Relaxed surfaces of ZrTi6Sn4 (P63/mmc)

Miller indices refer to the conventional cell with roughly a = 9.2 Å, c = 5.8 Å. A slab's termination, or an adsorbate's site, needn't be the most stable one. Unless it was free, the lattice is the bulk crystal's, which may come from another functional.

A (10-11) slab (24 Sn, 36 Ti and 6 Zr atoms, net moment 8.8 μB), relaxed in r2SCAN+rVV10 with the first 22 atoms held:
66
Lattice="9.2558 0 0 4.6279 9.8607 0 0 0 27.5859" pbc="T T F"
Sn 4.628 1.752 12.168
Sn 9.256 1.509 12.342
Ti 6.997 6.465 12.324
Ti 11.515 6.465 12.324
Ti 2.314 3.431 12.731
Ti 6.942 3.431 12.731
Ti 4.628 8.362 12.731
Zr 9.256 8.362 12.731
Ti 2.369 0.397 13.139
Ti 6.887 0.397 13.139
Sn 4.628 5.354 13.12
Sn 9.256 5.111 13.294
Ti 4.628 3.13 14.714
Sn 6.683 7.99 14.763
Sn 11.828 7.99 14.763
Zr 4.628 0.173 15.066
Ti 9.256 0.173 15.066
Ti 6.942 5.104 15.066
Ti 11.57 5.104 15.066
Sn 2.055 2.217 15.368
Sn 7.2 2.217 15.368
Ti 9.256 7.078 15.417
Sn 9.255 7.999 7.428
Sn 4.643 8.184 7.655
Ti 2.19 3.225 7.795
Ti 7.038 3.278 7.779
Ti 2.463 0.017 8.076
Ti 6.804 0.009 8.08
Zr 9.272 5.026 8.056
Ti 4.647 5.132 8.117
Sn 4.627 2.059 8.298
Sn 9.244 1.683 8.462
Ti 6.908 6.912 8.47
Ti 11.609 6.969 8.488
Ti 9.246 9.676 9.936
Sn 2.57 4.699 10.123
Sn 6.686 4.682 10.14
Ti 2.308 1.796 10.324
Ti 6.941 1.793 10.321
Ti 4.636 6.706 10.448
Zr 9.247 6.666 10.395
Ti 9.267 3.696 10.687
Sn 6.699 8.744 10.705
Sn 11.807 8.749 10.716
Sn 4.64 5.093 16.792
Sn 9.269 4.838 16.954
Ti 7.011 9.827 17.034
Ti 11.509 9.814 17.004
Zr 4.634 1.87 17.449
Ti 6.933 6.779 17.389
Ti 11.589 6.786 17.379
Ti 9.255 1.829 17.505
Ti 2.401 3.769 17.824
Sn 4.626 8.693 17.756
Ti 6.892 3.779 17.871
Sn 9.268 8.367 17.935
Ti 4.582 6.393 19.284
Sn 2.12 1.569 19.548
Sn 7.123 1.523 19.551
Ti 9.163 3.637 19.569
Ti 11.667 8.438 19.563
Ti 6.872 8.484 19.554
Ti 4.603 0.386 19.948
Zr 4.653 3.556 19.88
Sn 7.087 5.618 20.123
Sn 11.342 5.564 20.076

A (11-20) slab (24 Sn, 36 Ti and 6 Zr atoms, net moment 7.5 μB), relaxed in r2SCAN+rVV10 with the first 22 atoms held:
66
Lattice="5.7429 0 0 0 16.0315 0 0 0 26.8283" pbc="T T F"
Ti 0 0 12.128
Ti 2.871 0 12.128
Sn 1.436 2.672 12.128
Sn 4.307 5.045 12.128
Ti 1.436 5.408 12.128
Zr 0 8.016 12.128
Zr 2.871 8.016 12.128
Ti 4.307 10.624 12.128
Sn 1.436 10.986 12.128
Sn 4.307 13.36 12.128
Sn 4.307 1.485 14.183
Sn 1.436 14.546 14.183
Ti 0 4.008 14.442
Ti 2.871 4.008 14.442
Ti 4.307 6.712 14.387
Ti 1.436 9.32 14.387
Ti 0 12.024 14.442
Ti 2.871 12.024 14.442
Ti 1.436 1.304 14.497
Ti 4.307 14.727 14.497
Sn 1.436 6.531 14.7
Sn 4.307 9.501 14.7
Sn 4.307 5.445 7.349
Sn 1.436 10.601 7.35
Sn 1.436 2.806 7.354
Sn 4.307 13.255 7.362
Zr 2.872 0.014 7.559
Zr 5.742 0.014 7.559
Ti 4.307 2.733 7.638
Ti 0.01 8.029 7.648
Ti 2.862 8.029 7.648
Ti 1.436 13.313 7.642
Sn 1.436 6.522 9.599
Sn 4.307 9.51 9.608
Ti 0.021 3.987 9.749
Ti 2.851 3.987 9.749
Ti 2.879 12.045 9.742
Ti 5.736 12.045 9.742
Ti 1.436 1.292 9.762
Ti 4.307 6.688 9.823
Ti 1.436 9.344 9.843
Ti 4.307 14.759 9.777
Sn 4.307 1.503 10.12
Sn 1.436 14.545 10.112
Ti 4.307 2.612 16.718
Sn 1.436 2.915 16.749
Sn 4.307 5.378 16.727
Sn 1.436 10.648 16.728
Ti 1.436 13.415 16.717
Sn 4.307 13.123 16.752
Zr 0 0.003 16.858
Zr 2.872 0.003 16.858
Ti 2.877 8.019 16.874
Ti 5.737 8.019 16.874
Ti 2.957 4.026 18.897
Ti 5.658 4.026 18.897
Ti 0.095 12.005 18.889
Ti 2.776 12.005 18.889
Sn 1.436 6.423 19.046
Ti 1.436 1.351 19.109
Ti 4.307 6.81 19.096
Ti 1.436 9.184 19.07
Sn 4.307 9.603 19.095
Ti 4.307 14.709 19.112
Sn 4.307 1.522 19.41
Sn 1.436 14.526 19.393

A (10-10) slab (16 Sn, 24 Ti and 4 Zr atoms, net moment 0.8 μB), relaxed in r2SCAN+rVV10 with the first 16 atoms held:
44
Lattice="5.7429 0 0 0 9.2558 0 0 0 29.9085" pbc="T T F"
Ti 0 0 12.908
Ti 2.871 0 12.908
Zr 0 4.628 12.908
Zr 2.871 4.628 12.908
Ti 1.436 2.369 14.212
Ti 1.436 6.887 14.212
Sn 4.307 2.055 14.393
Sn 4.307 7.2 14.393
Ti 4.307 4.628 15.516
Sn 1.436 0 15.579
Sn 1.436 4.628 15.878
Ti 0 2.314 16.915
Ti 2.871 2.314 16.915
Ti 0 6.942 16.915
Ti 2.871 6.942 16.915
Sn 4.307 0 17.953
Sn 1.436 4.628 7.605
Ti 4.307 9.253 7.556
Sn 1.436 0.002 7.801
Ti 2.911 2.218 8.895
Ti 5.704 2.218 8.895
Ti 2.909 7.038 8.893
Ti 5.705 7.038 8.893
Sn 4.307 4.63 9.827
Sn 4.307 0.001 10.286
Ti 1.436 4.628 10.301
Sn 1.436 2.059 11.421
Sn 1.436 7.196 11.421
Ti 4.307 2.411 11.587
Ti 4.307 6.846 11.585
Sn 4.307 4.631 18.251
Ti 1.436 9.24 18.331
Sn 1.436 2.53 19.471
Sn 1.436 6.702 19.463
Ti 4.307 2.203 19.601
Ti 4.307 7.042 19.615
Ti 2.952 4.618 20.91
Ti 5.662 4.618 20.91
Zr 0.03 9.254 21.025
Zr 2.842 9.254 21.025
Ti 1.436 2.708 22.239
Ti 1.436 6.534 22.227
Sn 4.307 2.449 22.466
Sn 4.307 6.797 22.463

A (21-30) slab (32 Sn, 48 Ti and 8 Zr atoms, net moment 9.3 μB), relaxed in r2SCAN+rVV10 with the first 33 atoms held:
88
Lattice="5.7429 0 0 0 24.4886 0 0 0 26.8996" pbc="T T F"
Sn 4.307 2.721 11.318
Ti 1.436 14.931 11.588
Ti 1.436 2.603 11.66
Sn 4.307 14.575 11.656
Sn 1.436 24.293 11.879
Sn 1.436 12.244 12.105
Ti 4.307 0.042 12.153
Ti 0 9.621 12.61
Ti 2.871 9.621 12.61
Ti 0 21.865 12.61
Ti 2.871 21.865 12.61
Sn 4.307 6.997 13.115
Ti 1.436 19.199 13.066
Sn 4.307 19.436 13.34
Ti 4.307 4.31 13.632
Sn 1.436 4.666 13.563
Ti 4.307 16.638 13.559
Sn 1.436 16.52 13.902
Zr 0 1.749 14.124
Zr 2.871 1.749 14.124
Ti 0 13.993 14.124
Ti 2.871 13.993 14.124
Sn 4.307 11.467 14.347
Ti 1.436 23.677 14.617
Ti 1.436 11.349 14.69
Sn 4.307 23.321 14.686
Sn 1.436 8.55 14.909
Sn 1.436 20.99 15.134
Ti 4.307 8.788 15.183
Ti 0 6.122 15.639
Ti 2.871 6.122 15.639
Ti 0 18.366 15.639
Ti 2.871 18.366 15.639
Sn 1.436 11.551 7.412
Ti 4.307 23.697 7.602
Sn 1.436 23.489 7.699
Ti 4.307 11.716 7.753
Zr 2.884 8.866 8.142
Zr 5.73 8.866 8.142
Sn 4.307 18.468 8.211
Ti 2.973 21.085 8.24
Ti 5.642 21.085 8.24
Sn 4.307 6.041 8.456
Ti 1.436 18.39 8.512
Ti 1.436 6.14 8.715
Sn 1.436 15.579 8.788
Sn 1.436 3.404 9.014
Ti 4.307 15.642 8.995
Ti 2.921 0.765 9.541
Ti 5.693 0.765 9.541
Ti 0.081 13.123 9.573
Ti 2.79 13.123 9.573
Ti 1.436 10.419 10.075
Sn 4.307 22.737 10.159
Sn 4.307 10.745 10.353
Sn 1.436 20.355 10.548
Ti 4.307 7.957 10.552
Ti 4.307 20.035 10.634
Sn 1.436 7.772 10.934
Ti 2.881 5.26 11.027
Ti 5.733 5.26 11.027
Zr 0.006 17.465 10.998
Zr 2.866 17.465 10.998
Ti 1.436 3.479 16.126
Sn 4.307 15.73 16.1
Sn 4.307 3.691 16.36
Ti 4.307 0.859 16.59
Ti 4.307 13.013 16.618
Sn 1.436 13.367 16.554
Sn 1.436 0.764 16.837
Zr 0.024 10.526 17.247
Zr 2.848 10.526 17.247
Ti 0.006 22.751 17.176
Ti 2.866 22.751 17.176
Sn 4.307 20.314 17.458
Ti 1.436 7.749 17.562
Ti 1.436 19.97 17.681
Sn 4.307 7.71 17.796
Sn 1.436 17.224 18.108
Ti 4.307 17.641 18.063
Sn 1.436 5.133 18.324
Ti 2.889 2.463 18.545
Ti 5.726 2.463 18.545
Ti 2.922 14.825 18.497
Ti 5.692 14.825 18.497
Ti 1.436 12.557 19.193
Sn 4.307 24.455 19.202
Sn 4.307 12.4 19.448

A (11-22) slab (40 Sn, 60 Ti and 10 Zr atoms, net moment 16.2 μB), relaxed in r2SCAN+rVV10:
110
Lattice="10.8927 0 0 0 16.0315 0 0 0 27.4723" pbc="T T F"
Sn 5.677 14.656 7.376
Zr 2.961 0.167 7.594
Sn 10.87 1.469 7.714
Ti 0.538 14.799 7.766
Ti 8.405 15.822 7.808
Ti 5.8 1.349 7.897
Sn 3.725 2.974 8.747
Sn 9.148 5.066 8.809
Ti 6.528 12.193 8.812
Sn 9.32 13.271 8.759
Sn 3.924 10.637 8.882
Ti 1.15 11.99 8.934
Ti 3.715 13.357 8.866
Ti 0.948 3.916 8.996
Ti 6.462 3.996 9.037
Ti 9.335 10.557 9.012
Sn 1.951 6.605 9.847
Zr 10.034 7.931 9.897
Ti 1.787 1.301 9.993
Sn 7.577 1.485 10.011
Sn 6.976 9.506 10.026
Ti 7.225 14.675 9.964
Zr 4.494 0.02 10.077
Ti 4.519 7.964 10.146
Ti 1.814 9.397 10.093
Ti 10.011 15.961 10.069
Ti 7.404 6.75 10.152
Sn 1.624 14.526 10.303
Ti 2.554 4.07 11.192
Ti 5.302 2.616 11.255
Ti 7.994 4.033 11.322
Sn 5.305 5.367 11.278
Ti 10.679 5.446 11.285
Sn 10.786 11.014 11.331
Ti 2.587 12.036 11.349
Ti 8.028 11.967 11.252
Sn 5.31 13.08 11.289
Sn 10.725 2.674 11.363
Sn 8.976 14.529 12.342
Ti 8.823 9.296 12.379
Sn 3.564 9.504 12.424
Ti 0.578 0.008 12.535
Ti 3.276 6.722 12.484
Zr 0.611 8.025 12.515
Ti 6.08 8.061 12.465
Ti 3.408 14.749 12.522
Zr 6.074 16.02 12.488
Ti 8.741 1.292 12.606
Sn 3.089 1.513 12.595
Sn 8.531 6.528 12.733
Sn 6.81 2.976 13.737
Ti 4.092 4.013 13.693
Sn 1.367 5.054 13.732
Ti 1.365 10.638 13.725
Sn 6.826 10.667 13.737
Ti 9.519 12.043 13.732
Sn 1.372 13.379 13.738
Ti 6.815 13.41 13.738
Ti 9.535 4.014 13.778
Ti 4.116 12.036 13.752
Sn 5.094 6.525 14.746
Ti 2.158 0.014 14.935
Ti 4.872 1.291 14.856
Sn 10.53 1.51 14.862
Zr 2.136 8.011 14.943
Ti 10.228 14.752 14.948
Ti 10.348 6.732 14.959
Ti 7.547 8.057 15.017
Sn 10.063 9.511 15.046
Zr 7.567 16.023 14.978
Ti 4.84 9.295 15.102
Sn 4.658 14.529 15.132
Sn 2.887 2.662 16.092
Sn 2.836 10.962 16.133
Ti 0.152 12.03 16.126
Ti 8.333 2.623 16.205
Ti 5.611 4.031 16.157
Ti 2.928 5.424 16.188
Sn 8.316 5.376 16.17
Ti 5.598 11.964 16.244
Sn 8.335 13.083 16.193
Ti 0.151 4.058 16.264
Sn 1.11 14.536 17.162
Ti 6.227 6.734 17.348
Zr 9.136 0.034 17.419
Sn 6.049 1.476 17.424
Ti 9.135 7.981 17.352
Ti 0.882 9.355 17.358
Ti 3.615 15.966 17.415
Ti 0.918 1.31 17.453
Zr 3.588 7.93 17.516
Sn 6.648 9.495 17.472
Ti 6.412 14.663 17.494
Sn 0.782 6.577 17.615
Ti 7.161 4.016 18.418
Ti 4.295 10.54 18.445
Ti 1.823 3.863 18.462
Ti 1.569 11.985 18.515
Sn 9.715 10.649 18.61
Ti 9.93 13.372 18.627
Sn 9.881 2.947 18.743
Sn 4.466 5.092 18.677
Ti 7.143 12.221 18.689
Sn 4.339 13.263 18.743
Ti 7.725 1.391 19.582
Ti 2.167 14.706 19.718
Ti 5.25 15.849 19.667
Sn 2.679 1.366 19.813
Zr 10.655 0.159 19.89
Sn 7.972 14.688 20.095

A (31-40) slab (40 Sn, 60 Ti and 10 Zr atoms, net moment 11.2 μB), relaxed in r2SCAN+rVV10 with the first 51 atoms held:
110
Lattice="5.7429 0 0 0 33.3723 0 0 0 28.8542" pbc="T T F"
Sn 1.436 14.406 11.946
Ti 4.307 14.058 12.047
Sn 1.436 30.805 12.029
Sn 4.307 21.25 12.11
Ti 1.436 4.447 12.356
Ti 1.436 21.163 12.462
Sn 4.307 4.708 12.607
Zr 0 11.552 12.77
Zr 2.871 11.552 12.77
Ti 0 28.238 12.77
Ti 2.871 28.238 12.77
Sn 1.436 18.396 12.934
Ti 4.307 1.941 13.079
Ti 4.307 18.657 13.185
Sn 1.436 1.854 13.431
Ti 1.436 9.046 13.494
Sn 4.307 25.671 13.511
Sn 4.307 8.698 13.594
Ti 0 16.044 13.882
Ti 2.871 16.044 13.882
Ti 0 32.731 13.882
Ti 2.871 32.731 13.882
Sn 1.436 23.391 14.17
Sn 1.436 6.418 14.252
Ti 4.307 23.043 14.27
Sn 4.307 30.235 14.333
Ti 1.436 13.431 14.579
Ti 1.436 30.148 14.685
Sn 4.307 13.692 14.83
Ti 0 3.851 14.993
Ti 2.871 3.851 14.993
Zr 0 20.537 14.993
Zr 2.871 20.537 14.993
Sn 1.436 27.381 15.157
Ti 4.307 10.925 15.302
Ti 4.307 27.642 15.408
Sn 4.307 1.284 15.734
Sn 1.436 10.838 15.654
Ti 1.436 18.031 15.717
Sn 4.307 17.683 15.817
Ti 0 8.343 16.105
Ti 2.871 8.343 16.105
Ti 0 25.029 16.105
Ti 2.871 25.029 16.105
Sn 1.436 32.376 16.393
Sn 1.436 15.403 16.475
Ti 4.307 32.028 16.493
Sn 4.307 5.848 16.556
Ti 1.436 22.416 16.802
Ti 1.436 5.761 16.908
Sn 4.307 22.677 17.053
Sn 1.436 29.714 7.425
Ti 4.307 29.936 7.75
Zr 2.887 27.106 8.381
Zr 5.727 27.106 8.381
Sn 1.436 0.595 8.474
Ti 4.307 0.272 8.62
Sn 4.307 24.33 8.94
Ti 1.436 24.426 9.202
Ti 0.088 31.485 9.443
Ti 2.783 31.485 9.443
Sn 1.436 5.326 9.634
Sn 1.436 21.717 9.711
Ti 4.307 5.487 9.945
Ti 1.436 28.8 10.173
Sn 4.307 29.162 10.419
Zr 2.895 2.607 10.472
Zr 5.719 2.607 10.472
Sn 1.436 9.568 10.682
Ti 2.875 19.296 10.661
Ti 5.74 19.296 10.661
Ti 4.307 9.284 10.886
Ti 4.307 26.404 10.876
Sn 4.307 16.705 11.207
Ti 1.436 0.108 11.312
Sn 1.436 26.243 11.272
Sn 4.307 33.132 11.35
Ti 2.883 23.749 11.576
Ti 5.732 23.749 11.576
Ti 0.073 7.066 11.655
Ti 2.798 7.066 11.655
Ti 0.008 12.868 17.247
Ti 2.864 12.868 17.247
Zr 2.873 29.557 17.321
Zr 5.741 29.557 17.321
Sn 1.436 2.976 17.531
Ti 4.307 19.911 17.524
Ti 4.307 3.301 17.557
Sn 4.307 10.29 17.942
Sn 1.436 19.829 17.905
Ti 1.436 27.016 17.908
Sn 4.307 26.725 18.025
Ti 2.954 0.639 18.203
Ti 5.66 0.639 18.203
Ti 0.031 17.278 18.342
Ti 2.841 17.278 18.342
Sn 1.436 24.368 18.63
Sn 4.307 14.811 18.825
Ti 1.436 31.473 19.097
Ti 1.436 14.943 19.162
Sn 4.307 31.715 19.362
Ti 0.028 21.909 19.487
Ti 2.844 21.909 19.487
Ti 4.307 28.889 19.861
Sn 4.307 19.284 20.155
Sn 1.436 28.791 20.185
Ti 0.102 26.197 20.382
Ti 2.769 26.197 20.382
Sn 4.307 23.855 21.147
Ti 1.436 23.633 21.26

A (31-40) slab (40 Sn, 60 Ti and 10 Zr atoms, net moment 12.6 μB), relaxed in r2SCAN+rVV10 with the first 40 atoms held:
110
Lattice="5.7429 0 0 0 33.3723 0 0 0 25.9523" pbc="T T F"
Sn 1.436 20.824 11.122
Sn 1.436 3.851 11.205
Ti 4.307 20.476 11.223
Sn 4.307 27.668 11.286
Ti 1.436 10.864 11.532
Ti 1.436 27.581 11.638
Sn 4.307 11.125 11.783
Ti 0 1.284 11.946
Ti 2.871 1.284 11.946
Zr 0 17.97 11.946
Zr 2.871 17.97 11.946
Sn 1.436 24.814 12.11
Ti 4.307 8.358 12.255
Ti 4.307 25.075 12.361
Sn 1.436 8.271 12.607
Ti 1.436 15.464 12.67
Sn 4.307 32.089 12.687
Sn 4.307 15.116 12.77
Ti 0 5.776 13.058
Ti 2.871 5.776 13.058
Ti 0 22.462 13.058
Ti 2.871 22.462 13.058
Sn 1.436 29.808 13.346
Sn 1.436 12.835 13.428
Ti 4.307 29.46 13.446
Sn 4.307 3.281 13.509
Ti 1.436 19.849 13.755
Ti 1.436 3.194 13.861
Sn 4.307 20.11 14.006
Ti 0 10.268 14.17
Ti 2.871 10.268 14.17
Zr 0 26.955 14.17
Zr 2.871 26.955 14.17
Sn 1.436 0.427 14.333
Ti 4.307 17.343 14.478
Ti 4.307 0.688 14.584
Sn 1.436 17.256 14.83
Sn 4.307 7.701 14.911
Ti 1.436 24.449 14.893
Sn 4.307 24.101 14.993
Sn 1.436 6.866 7.598
Zr 0.116 33.231 7.648
Zr 2.756 33.231 7.648
Ti 0.03 16.647 7.666
Ti 2.842 16.647 7.666
Ti 4.307 23.65 7.823
Ti 4.307 6.727 7.868
Sn 1.436 23.719 8
Sn 4.307 14.152 8.088
Sn 4.307 30.566 8.175
Ti 1.436 30.699 8.432
Ti 0.067 4.522 8.736
Ti 2.804 4.522 8.736
Ti 2.952 21.358 8.715
Ti 5.662 21.358 8.715
Sn 1.436 11.632 8.81
Sn 4.307 18.77 8.926
Sn 1.436 28.043 8.922
Ti 4.307 11.618 9.052
Sn 4.307 2.152 9.294
Ti 1.436 18.708 9.279
Ti 1.436 1.826 9.397
Zr 2.891 8.906 9.626
Zr 5.723 8.906 9.626
Ti 2.919 25.556 9.715
Ti 5.695 25.556 9.715
Sn 1.436 15.888 9.975
Ti 4.307 32.826 9.992
Ti 4.307 16.097 10.082
Ti 1.436 6.51 10.478
Sn 4.307 23.118 10.525
Sn 1.436 32.629 10.459
Sn 4.307 6.15 10.57
Ti 0.021 13.446 10.773
Ti 2.851 13.446 10.773
Ti 2.881 30.141 10.785
Ti 5.734 30.141 10.785
Ti 2.876 14.769 15.305
Ti 5.738 14.769 15.305
Ti 2.897 31.46 15.297
Ti 5.718 31.46 15.297
Sn 1.436 5.394 15.535
Ti 4.307 5.043 15.631
Sn 4.307 12.301 15.554
Sn 1.436 21.806 15.594
Ti 1.436 28.798 16.047
Ti 1.436 12.118 16.144
Sn 4.307 29.063 16.269
Ti 0.051 19.349 16.41
Ti 2.821 19.349 16.41
Zr 0.013 2.645 16.486
Zr 2.858 2.645 16.486
Ti 4.307 9.773 16.714
Sn 1.436 9.418 16.764
Ti 4.307 26.268 16.769
Ti 1.436 33.357 17.053
Sn 4.307 16.77 17.172
Sn 1.436 26.193 17.161
Sn 4.307 33.246 17.29
Ti 2.911 7.033 17.358
Ti 5.703 7.033 17.358
Ti 0.095 23.615 17.387
Ti 2.776 23.615 17.387
Ti 4.307 14.094 17.637
Sn 1.436 14.406 17.807
Sn 1.436 30.782 17.872
Sn 4.307 21.234 18.067
Ti 1.436 4.833 18.237
Ti 1.436 21.293 18.288
Sn 4.307 4.705 18.507

A (10-12) slab (32 Sn, 48 Ti and 8 Zr atoms, net moment 15.8 μB), relaxed in r2SCAN+rVV10 with the first 36 atoms held:
88
Lattice="9.2558 0 0 0 17.0291 0 0 0 25.4631" pbc="T T F"
Sn 4.628 3.968 10.654
Ti 4.628 12.423 10.675
Ti 2.259 2.68 11.115
Ti 6.997 2.68 11.115
Sn 2.055 11.365 11.054
Sn 7.2 11.365 11.054
Ti 2.314 5.71 11.555
Ti 6.942 5.71 11.555
Ti 2.314 14.224 11.555
Ti 6.942 14.224 11.555
Ti 2.369 8.739 11.995
Ti 6.887 8.739 11.995
Sn 2.573 0.054 12.056
Sn 6.683 0.054 12.056
Ti 0 16.026 12.434
Sn 0 7.452 12.456
Sn 4.628 7.171 12.557
Zr 0 1.937 12.906
Ti 4.628 1.937 12.906
Ti 0 10.451 12.906
Zr 4.628 10.451 12.906
Sn 4.628 13.732 13.256
Ti 0 4.876 13.378
Sn 0 13.451 13.357
Sn 2.573 3.819 13.757
Sn 6.683 3.819 13.757
Ti 2.369 12.163 13.818
Ti 6.887 12.163 13.818
Ti 2.314 6.678 14.258
Ti 6.942 6.678 14.258
Ti 2.314 15.193 14.258
Ti 6.942 15.193 14.258
Ti 2.259 1.193 14.698
Ti 6.997 1.193 14.698
Sn 2.055 9.537 14.759
Sn 7.2 9.537 14.759
Zr 4.65 8.562 7.551
Zr 9.242 16.944 7.568
Ti 0.003 8.902 7.68
Sn 4.627 11.61 7.742
Ti 4.634 16.875 7.792
Sn 2.48 1.799 8.148
Ti 0.014 3.054 8.139
Sn 0.01 11.789 8.075
Sn 6.79 1.79 8.16
Ti 2.298 10.303 8.459
Ti 6.965 10.298 8.462
Ti 2.484 13.282 8.858
Ti 6.783 13.272 8.854
Ti 2.394 4.604 8.99
Ti 6.828 4.593 9.005
Sn 2.119 7.573 9.199
Sn 7.147 7.569 9.202
Ti 2.266 16.327 9.349
Ti 6.973 16.29 9.342
Sn 9.255 14.712 9.713
Ti 4.633 6.556 9.801
Sn 4.611 15.018 9.873
Ti 4.638 1.052 10.115
Zr 9.252 0.975 10.18
Ti 0.004 9.394 10.216
Zr 4.634 9.434 10.187
Sn 9.249 4.297 10.594
Sn 4.631 16.945 15.109
Ti 4.633 8.486 15.174
Sn 9.247 16.601 15.227
Zr -0.001 2.914 15.629
Ti 0.013 11.508 15.623
Ti 4.644 2.904 15.699
Zr 4.631 11.451 15.674
Ti 4.653 14.35 16.02
Sn 4.644 5.855 16.089
Sn 9.253 6.229 16.094
Ti 2.243 4.594 16.424
Ti 7.027 4.573 16.453
Sn 2.113 13.333 16.57
Sn 7.183 13.34 16.554
Ti 2.372 16.294 16.791
Ti 6.851 16.272 16.797
Ti 2.496 7.687 16.931
Ti 6.768 7.688 16.915
Ti 2.3 10.639 17.308
Ti 6.981 10.662 17.306
Sn 6.749 2.033 17.524
Sn 2.534 2.055 17.523
Sn 0.003 9.132 17.568
Ti 0.032 0.882 17.677
Sn 4.641 9.346 18.037

A (20-21) slab (32 Sn, 48 Ti and 8 Zr atoms, net moment 4.2 μB), relaxed in r2SCAN+rVV10 with the first 32 atoms held:
88
Lattice="9.2558 0 0 4.6279 14.0063 0 0 0 28.8168" pbc="T T F"
Ti 9.256 11.458 12.5
Ti 2.369 4.4 12.578
Ti 6.887 4.4 12.578
Zr 4.628 2.477 12.826
Ti 9.256 2.477 12.826
Ti 6.942 9.48 12.826
Ti 11.57 9.48 12.826
Ti 2.369 0.553 13.074
Ti 6.887 0.553 13.074
Ti 4.628 7.501 13.152
Sn 7.2 6.859 14.073
Sn 11.311 6.859 14.073
Sn 4.628 13.777 14.196
Sn 9.256 13.606 14.441
Zr 4.628 4.831 14.47
Ti 9.256 4.831 14.47
Sn 4.628 10.064 14.499
Ti 6.942 11.835 14.47
Ti 11.57 11.835 14.47
Sn 9.256 9.893 14.743
Sn 2.055 2.804 14.866
Sn 7.2 2.804 14.866
Ti 4.628 2.161 15.787
Ti 6.887 9.11 15.865
Ti 11.625 9.11 15.865
Ti 2.314 0.183 16.113
Ti 6.942 0.183 16.113
Zr 4.628 7.186 16.113
Ti 9.256 7.186 16.113
Ti 2.369 5.262 16.361
Ti 6.887 5.262 16.361
Ti 4.628 12.211 16.439
Sn 6.809 11.445 7.577
Sn 11.69 11.444 7.584
Zr 9.27 9.423 7.814
Ti 4.638 9.477 7.973
Sn 2.541 7.351 8.242
Sn 6.679 7.362 8.259
Ti 9.232 6.894 9.257
Ti 6.649 13.688 9.325
Ti 11.868 13.699 9.309
Ti 4.622 11.656 9.477
Zr 9.249 11.819 9.462
Ti 2.236 4.852 9.668
Ti 7.041 4.876 9.677
Ti 7.078 9.748 9.791
Ti 11.429 9.724 9.793
Ti 4.603 2.951 9.88
Sn 2.085 2.149 10.74
Sn 7.162 2.156 10.73
Sn 4.633 9.053 10.904
Zr 4.631 0.106 11.12
Ti 9.247 0.122 11.229
Sn 4.63 5.413 11.198
Ti 6.946 7.108 11.214
Ti 11.552 7.109 11.199
Sn 9.253 8.869 11.275
Sn 9.254 5.206 11.469
Sn 6.69 12.08 11.572
Sn 11.811 12.083 11.555
Sn 7.176 11.601 17.413
Sn 11.334 11.57 17.4
Sn 9.259 4.448 17.536
Sn 9.26 0.877 17.568
Sn 4.634 4.353 17.741
Ti 9.247 9.568 17.705
Ti 2.313 2.564 17.765
Ti 6.957 2.559 17.778
Zr 4.634 9.614 17.753
Sn 4.611 0.625 18.125
Sn 7.209 7.509 18.146
Sn 11.3 7.497 18.134
Ti 11.772 13.897 19.031
Ti 6.718 13.944 19.1
Ti 4.632 6.981 19.157
Ti 2.277 4.857 19.382
Ti 6.993 4.86 19.381
Ti 9.255 11.759 19.425
Zr 4.619 11.95 19.429
Ti 6.989 9.932 19.66
Ti 11.51 9.88 19.653
Ti 9.396 2.708 19.758
Sn 9.252 5.58 20.81
Sn 9.237 8.938 20.826
Ti 2.516 7.203 20.943
Ti 6.717 7.17 20.948
Sn 4.629 9.31 20.981
Sn 4.638 4.986 21.056

A (21-31) slab (32 Sn, 48 Ti and 8 Zr atoms, net moment 11.2 μB), relaxed in r2SCAN+rVV10 with the first 35 atoms held:
88
Lattice="10.8927 0 0 2.1231 14.5974 0 0 0 26.1914" pbc="T T F"
Ti 5.704 3.387 11.286
Ti 6.813 10.608 11.349
Sn 12.259 10.643 11.296
Sn 10.978 3.377 11.496
Zr 4.542 6.117 11.519
Ti 9.988 6.117 11.519
Sn 8.998 8.858 11.543
Ti 5.603 13.416 11.519
Ti 11.05 13.416 11.519
Ti 2.271 1.627 11.69
Sn 7.717 1.592 11.743
Ti 3.379 8.848 11.753
Sn 8.326 12.847 12.386
Ti 1.865 5.377 12.593
Sn 7.485 5.188 12.686
Ti 4.994 0.858 12.859
Ti 10.44 0.858 12.859
Zr 6.056 8.157 12.859
Ti 11.502 8.157 12.859
Sn 4.627 11.125 13.033
Ti 10.246 10.936 13.125
Sn 3.785 3.467 13.332
Sn 2.271 0.124 13.976
Ti 7.717 0.089 14.029
Ti 8.732 7.465 13.965
Ti 1.062 2.897 14.199
Ti 6.508 2.897 14.199
Sn 3.113 7.455 14.175
Ti 2.123 10.196 14.199
Zr 7.569 10.196 14.199
Sn 12.026 12.937 14.223
Ti 5.299 5.705 14.369
Sn 10.745 5.67 14.422
Ti 6.407 12.927 14.433
Sn 9.231 2.327 15.066
Zr 10.547 0.076 7.638
Sn 9.637 2.958 7.689
Ti 6.651 7.058 7.833
Sn 9.377 6.777 8.621
Ti 3.846 6.618 8.695
Ti 4.695 13.769 8.733
Zr 1.495 1.992 8.835
Sn 5.778 4.623 8.823
Sn 9.976 13.812 8.774
Ti 7.181 2.006 8.913
Ti 7.931 9.419 8.974
Ti 2.515 9.456 9.045
Sn 6.958 12.185 9.014
Ti 11.201 4.834 9.106
Ti 12.308 12.28 9.052
Sn 5.273 8.787 9.686
Sn 4.407 1.154 9.86
Ti 9.728 1.24 9.958
Ti 8.433 4.115 10.055
Zr 2.996 4.058 10.166
Ti 4.118 11.401 10.159
Ti 9.602 11.367 10.195
Sn 1.617 7.006 10.318
Ti 7.219 6.835 10.373
Sn 2.877 13.966 10.762
Sn 10.481 9.294 15.323
Ti 4.88 9.436 15.341
Ti 8.059 4.961 15.542
Ti 2.536 4.92 15.61
Ti 3.658 12.201 15.564
Zr 9.083 12.254 15.566
Sn 5.562 0.58 15.696
Ti 0.204 0.434 15.791
Sn 6.832 7.576 16.092
Ti 11.788 11.499 16.649
Ti 10.794 4.109 16.728
Sn 5.39 4.314 16.74
Ti 9.587 6.929 16.732
Ti 5.138 14.193 16.799
Sn 2.047 2.266 16.933
Ti 4.012 6.947 16.862
Sn 6.185 11.464 16.874
Ti 7.328 2.377 17.043
Zr 10.583 14.271 17.006
Sn 2.879 9.691 17.138
Ti 8.419 9.749 17.151
Sn 1.258 6.495 17.825
Ti 4.661 1.845 18.036
Sn 2.635 13.38 17.975
Ti 7.772 13.555 17.961
Ti 11.051 9.212 18.066
Ti 3.053 4.455 18.227
Sn 9.833 11.794 18.66
